Relaxed structures from a DFT study of these cases:
- cleavage on the (100) plane of TaN (Fm-3m)
- the (100) surface of TaN (Fm-3m); cut between atomic planes 2.20 Å apart, with Ta and N outermost on both sides

They can include metastable forms, forms that only their symmetry keeps from distorting, and reference structures, such as a clean host or a free molecule. Many lattices were held, and may come from another functional. Learned potentials proposed many of the starting structures, and made any amorphous part.

The crystal (TaN), relaxed in r2SCAN with the lattice free:
{"group": "Fm-3m", "cell": {"a": 4.396}, "sites": [["N", "4b", 0, 0, 0.5], ["Ta", "4a", 0, 0, 0]]}

A slab (7 N and 7 Ta atoms), relaxed in r2SCAN with the first 2 atoms held:
14
Lattice="3.1084 0 0 0 3.1084 0 0 0 25.7" pbc="T T F"
N 0 0 12.844
Ta 1.554 1.554 12.844
N 1.554 1.554 5.993
Ta 0 0 6.408
Ta 1.554 1.554 8.303
N 0 0 8.542
N 1.554 1.554 10.57
Ta 0 0 10.746
Ta 0 0 14.942
N 1.554 1.554 15.118
N 0 0 17.146
Ta 1.554 1.554 17.384
Ta 0 0 19.28
N 1.554 1.554 19.695

A slab (7 N and 7 Ta atoms), relaxed in r2SCAN with the first 2 atoms held:
14
Lattice="3.1084 0 0 0 3.1084 0 0 0 25.7" pbc="T T F"
N 0.004 0 12.844
Ta 1.558 1.554 12.844
N 1.54 1.179 6.054
Ta 3.089 2.707 6.451
Ta 1.559 1.376 8.362
N 0.007 2.934 8.575
N 1.559 1.253 10.596
Ta 0.005 2.776 10.772
Ta 3.101 2.777 14.917
N 1.548 1.254 15.091
N 0.006 2.936 17.111
Ta 1.556 1.378 17.326
Ta 3.063 2.698 19.236
N 1.518 1.173 19.632

The crystal (TaN), relaxed in PBEsol with the lattice free:
{"group": "Fm-3m", "cell": {"a": 4.377}, "sites": [["N", "4b", 0, 0, 0.5], ["Ta", "4a", 0, 0, 0]]}

The crystal (TaN), relaxed in RPBE with the lattice free:
{"group": "Fm-3m", "cell": {"a": 4.439}, "sites": [["N", "4b", 0, 0, 0.5], ["Ta", "4a", 0, 0, 0]]}

A slab (14 N and 14 Ta atoms), relaxed in r2SCAN with the first 4 atoms held:
28
Lattice="3.1084 -3.1084 0 3.1084 3.1084 0 0 0 25.7" pbc="T T F"
Ta 1.558 -1.554 12.844
N 0.004 0 12.844
N 3.112 0 12.844
Ta 1.558 1.554 12.844
N 1.558 1.172 6.055
N 4.666 1.172 6.055
Ta 3.112 -0.407 6.452
Ta 3.112 2.701 6.452
Ta 1.558 1.375 8.362
Ta 4.666 1.375 8.362
N 3.112 -0.174 8.575
N 3.112 2.934 8.575
N 1.558 1.252 10.597
N 4.666 1.252 10.597
Ta 3.112 -0.334 10.771
Ta 3.112 2.775 10.771
Ta 3.112 -0.334 14.916
Ta 3.112 2.775 14.916
N 1.558 1.252 15.091
N 4.666 1.252 15.091
N 3.112 -0.174 17.112
N 3.112 2.934 17.112
Ta 1.558 1.375 17.325
Ta 4.666 1.375 17.325
Ta 3.112 -0.407 19.236
Ta 3.112 2.701 19.236
N 1.558 1.172 19.632
N 4.666 1.172 19.632

A slab (14 N and 14 Ta atoms), relaxed in r2SCAN with the first 4 atoms held:
28
Lattice="3.1084 -3.1084 0 3.1084 3.1084 0 0 0 25.7" pbc="T T F"
N 3.106 -0.002 12.843
Ta 1.552 1.552 12.843
Ta 4.661 1.552 12.843
N 3.106 3.106 12.843
N 1.702 1.446 6.12
N 4.767 1.403 6.12
Ta 3.209 -0.158 6.477
Ta 0.154 -0.104 6.477
Ta 1.752 -1.546 8.442
Ta 1.542 1.353 8.442
N 3.328 0.024 8.545
N 3.08 2.885 8.545
N 1.813 -1.637 10.641
N 1.633 1.292 10.641
Ta 3.37 -0.09 10.732
Ta 3.194 2.843 10.732
N 1.813 -1.637 15.046
Ta 3.37 -0.09 14.954
N 1.633 1.292 15.046
Ta 3.194 2.843 14.954
N 3.328 0.024 17.141
N 3.08 2.885 17.141
Ta 1.752 -1.546 17.244
Ta 1.542 1.353 17.244
Ta 3.209 -0.158 19.21
Ta 0.154 -0.104 19.21
N 1.702 1.446 19.567
N 4.767 1.403 19.567

A slab (14 N and 14 Ta atoms), relaxed in r2SCAN with the first 4 atoms held:
28
Lattice="3.1084 0 0 0 6.2167 0 0 0 25.7" pbc="T T F"
N 0.001 0 12.843
Ta 1.555 1.554 12.843
N 0.001 3.108 12.843
Ta 1.555 4.663 12.843
N 1.555 1.194 6.051
N 1.555 4.302 6.051
Ta 0.001 2.733 6.441
Ta 0.001 5.841 6.441
Ta 1.555 1.369 8.352
Ta 1.555 4.477 8.352
N 0.001 2.931 8.568
N 0.001 6.039 8.568
N 1.555 1.254 10.592
N 1.555 4.362 10.592
Ta 0.001 2.778 10.773
Ta 0.001 5.887 10.773
Ta 0.001 2.778 14.914
Ta 0.001 5.887 14.914
N 1.555 1.254 15.095
N 1.555 4.362 15.095
N 0.001 2.931 17.119
N 0.001 6.039 17.119
Ta 1.555 1.369 17.334
Ta 1.555 4.477 17.334
Ta 0.001 2.733 19.246
Ta 0.001 5.841 19.246
N 1.555 1.194 19.636
N 1.555 4.302 19.636
